Relaxed structures from a DFT study of cyclo[CH(SiH2)CHCHCHCH] adsorbed on Si-terminated NiSi2(111)

They can include metastable forms and reference structures, such as a clean host or a free molecule. Learned potentials proposed many of the starting structures, and made any amorphous part.

A slab (C5H7Ni36Si73), relaxed in rev-vdW-DF2 with the first 54 atoms held:
121
Lattice="11.5344 0 0 -5.7672 9.9891 0 0 0 27.5" pbc="T T F"
Si 0 2.22 6
Si 3.845 2.22 6
Si 7.69 2.22 6
Si -1.922 5.55 6
Si 1.922 5.55 6
Si 5.767 5.55 6
Si -3.845 8.879 6
Si 0 8.879 6
Si 3.845 8.879 6
Ni 1.922 1.11 6.785
Ni 5.767 1.11 6.785
Ni 9.612 1.11 6.785
Ni 0 4.44 6.785
Ni 3.845 4.44 6.785
Ni 7.69 4.44 6.785
Ni -1.922 7.769 6.785
Ni 1.922 7.769 6.785
Ni 5.767 7.769 6.785
Si 0 0 7.57
Si 3.845 0 7.57
Si 7.69 0 7.57
Si -1.922 3.33 7.57
Si 1.922 3.33 7.57
Si 5.767 3.33 7.57
Si -3.845 6.659 7.57
Si 0 6.659 7.57
Si 3.845 6.659 7.57
Si 1.922 1.11 9.139
Si 5.767 1.11 9.139
Si 9.612 1.11 9.139
Si 0 4.44 9.139
Si 3.845 4.44 9.139
Si 7.69 4.44 9.139
Si -1.922 7.769 9.139
Si 1.922 7.769 9.139
Si 5.767 7.769 9.139
Ni 0 0 9.924
Ni 3.845 0 9.924
Ni 7.69 0 9.924
Ni -1.922 3.33 9.924
Ni 1.922 3.33 9.924
Ni 5.767 3.33 9.924
Ni -3.845 6.659 9.924
Ni 0 6.659 9.924
Ni 3.845 6.659 9.924
Si 0 2.22 10.709
Si 3.845 2.22 10.709
Si 7.69 2.22 10.709
Si -1.922 5.55 10.709
Si 1.922 5.55 10.709
Si 5.767 5.55 10.709
Si -3.845 8.879 10.709
Si 0 8.879 10.709
Si 3.845 8.879 10.709
Si -1.891 3.309 12.283
Si 1.96 3.306 12.281
Si 5.799 3.312 12.281
Si 0.031 6.648 12.279
Si 3.882 6.644 12.278
Si -3.814 6.654 12.273
Si -5.723 9.961 12.274
Si -1.887 9.972 12.268
Si 1.955 9.97 12.282
Ni 0.046 2.175 13.043
Ni -1.901 5.55 13.042
Ni 3.877 2.189 13.054
Ni 7.72 2.198 13.054
Ni 1.967 5.536 13.058
Ni 5.803 5.54 13.059
Ni -3.791 8.868 13.082
Ni 0.025 8.862 13.055
Ni 3.89 8.856 13.06
Si 0.026 4.412 13.742
Si 3.885 4.409 13.816
Si 7.729 4.419 13.85
Si 1.954 7.757 13.818
Si 5.82 7.758 13.848
Si 1.967 1.094 13.896
Si 5.801 1.087 13.863
Si 9.65 1.091 13.854
Si -1.875 7.749 13.898
Si 7.741 2.184 15.437
Si 5.83 5.52 15.449
Si 0.072 2.169 15.457
Si 3.905 2.181 15.465
Si -1.872 5.538 15.456
Si 1.97 5.511 15.47
Si -3.752 8.867 15.472
Si 0.052 8.853 15.467
Si 3.907 8.851 15.452
Ni 0.025 4.387 15.964
Ni 3.905 4.388 16.087
Ni 1.964 7.748 16.089
Ni 5.861 7.757 16.141
Ni 1.994 1.107 16.223
Ni 5.831 1.082 16.168
Ni 9.667 1.067 16.161
Ni 7.737 4.41 16.156
Ni -1.832 7.732 16.225
Si -1.857 3.305 16.826
Si 3.909 6.631 16.804
Si 5.801 3.307 16.899
Si -3.777 6.628 16.903
Si 1.973 9.933 16.902
Si -5.705 9.968 16.906
Si -1.856 9.964 16.927
Si 1.932 3.403 17
Si 0.124 6.529 17.003
C 1.601 3.881 18.92
C 0.37 6 18.924
Si 3.387 6.34 19.038
C 0.159 3.676 19.256
C -0.523 4.848 19.256
C 1.762 5.39 19.27
H -0.284 2.691 19.416
H -1.598 4.949 19.413
H 2.292 3.236 19.486
H 0.153 6.917 19.495
H 4.454 5.555 19.742
H 3.22 7.655 19.74
H 1.751 5.38 20.386

A slab (C5H7Ni36Si73), relaxed in rev-vdW-DF2 with the first 54 atoms held:
121
Lattice="11.5344 0 0 -5.7672 9.9891 0 0 0 27.5" pbc="T T F"
Si 0 2.22 6
Si 3.845 2.22 6
Si 7.69 2.22 6
Si -1.922 5.55 6
Si 1.922 5.55 6
Si 5.767 5.55 6
Si -3.845 8.879 6
Si 0 8.879 6
Si 3.845 8.879 6
Ni 1.922 1.11 6.785
Ni 5.767 1.11 6.785
Ni 9.612 1.11 6.785
Ni 0 4.44 6.785
Ni 3.845 4.44 6.785
Ni 7.69 4.44 6.785
Ni -1.922 7.769 6.785
Ni 1.922 7.769 6.785
Ni 5.767 7.769 6.785
Si 0 0 7.57
Si 3.845 0 7.57
Si 7.69 0 7.57
Si -1.922 3.33 7.57
Si 1.922 3.33 7.57
Si 5.767 3.33 7.57
Si -3.845 6.659 7.57
Si 0 6.659 7.57
Si 3.845 6.659 7.57
Si 1.922 1.11 9.139
Si 5.767 1.11 9.139
Si 9.612 1.11 9.139
Si 0 4.44 9.139
Si 3.845 4.44 9.139
Si 7.69 4.44 9.139
Si -1.922 7.769 9.139
Si 1.922 7.769 9.139
Si 5.767 7.769 9.139
Ni 0 0 9.924
Ni 3.845 0 9.924
Ni 7.69 0 9.924
Ni -1.922 3.33 9.924
Ni 1.922 3.33 9.924
Ni 5.767 3.33 9.924
Ni -3.845 6.659 9.924
Ni 0 6.659 9.924
Ni 3.845 6.659 9.924
Si 0 2.22 10.709
Si 3.845 2.22 10.709
Si 7.69 2.22 10.709
Si -1.922 5.55 10.709
Si 1.922 5.55 10.709
Si 5.767 5.55 10.709
Si -3.845 8.879 10.709
Si 0 8.879 10.709
Si 3.845 8.879 10.709
Si -1.888 3.308 12.277
Si 1.953 3.305 12.28
Si 5.801 3.31 12.284
Si 0.031 6.642 12.266
Si 3.881 6.645 12.28
Si -3.812 6.651 12.274
Si -5.733 9.97 12.276
Si -1.899 9.965 12.274
Si 1.959 9.97 12.277
Ni -1.885 5.539 13.041
Ni 0.027 8.853 13.041
Ni 0.038 2.196 13.058
Ni 3.875 2.182 13.064
Ni 7.728 2.198 13.059
Ni 1.946 5.536 13.054
Ni 5.816 5.543 13.064
Ni -3.813 8.861 13.088
Ni 3.885 8.859 13.058
Si 3.879 4.42 13.732
Si 5.808 1.076 13.822
Si 0.03 4.414 13.833
Si 7.74 4.422 13.822
Si 1.96 7.756 13.832
Si 1.95 1.091 13.889
Si 9.661 1.082 13.859
Si -1.885 7.748 13.864
Si 5.798 7.756 13.889
Si 7.769 2.174 15.447
Si -1.864 5.523 15.416
Si 0.053 8.843 15.416
Si 0.056 2.186 15.467
Si 3.895 2.172 15.473
Si 1.983 5.515 15.467
Si 5.835 5.531 15.473
Si 3.903 8.848 15.467
Si -3.808 8.859 15.482
Ni 3.911 4.402 15.965
Ni 5.835 1.051 16.107
Ni 0.052 4.404 16.118
Ni 7.776 4.411 16.107
Ni 1.98 7.743 16.117
Ni 1.971 1.101 16.21
Ni 9.675 1.074 16.169
Ni -1.875 7.743 16.172
Ni 5.8 7.732 16.209
Si 5.832 3.293 16.785
Si 0.062 6.624 16.837
Si -1.856 3.31 16.887
Si -3.795 6.614 16.904
Si 1.973 9.942 16.887
Si -5.716 9.96 16.924
Si -1.858 9.969 16.904
Si 2.029 3.383 16.989
Si 3.853 6.542 16.988
C 2.298 3.919 18.906
C 3.524 6.043 18.906
Si 5.295 3.605 19.031
C 1.392 5.076 19.205
C 2.069 6.248 19.204
C 3.673 4.541 19.282
H 0.321 4.969 19.374
H 1.627 7.23 19.373
H 2.07 3.012 19.49
H 4.196 6.694 19.488
H 5.145 2.287 19.729
H 6.362 4.394 19.727
H 3.65 4.555 20.396
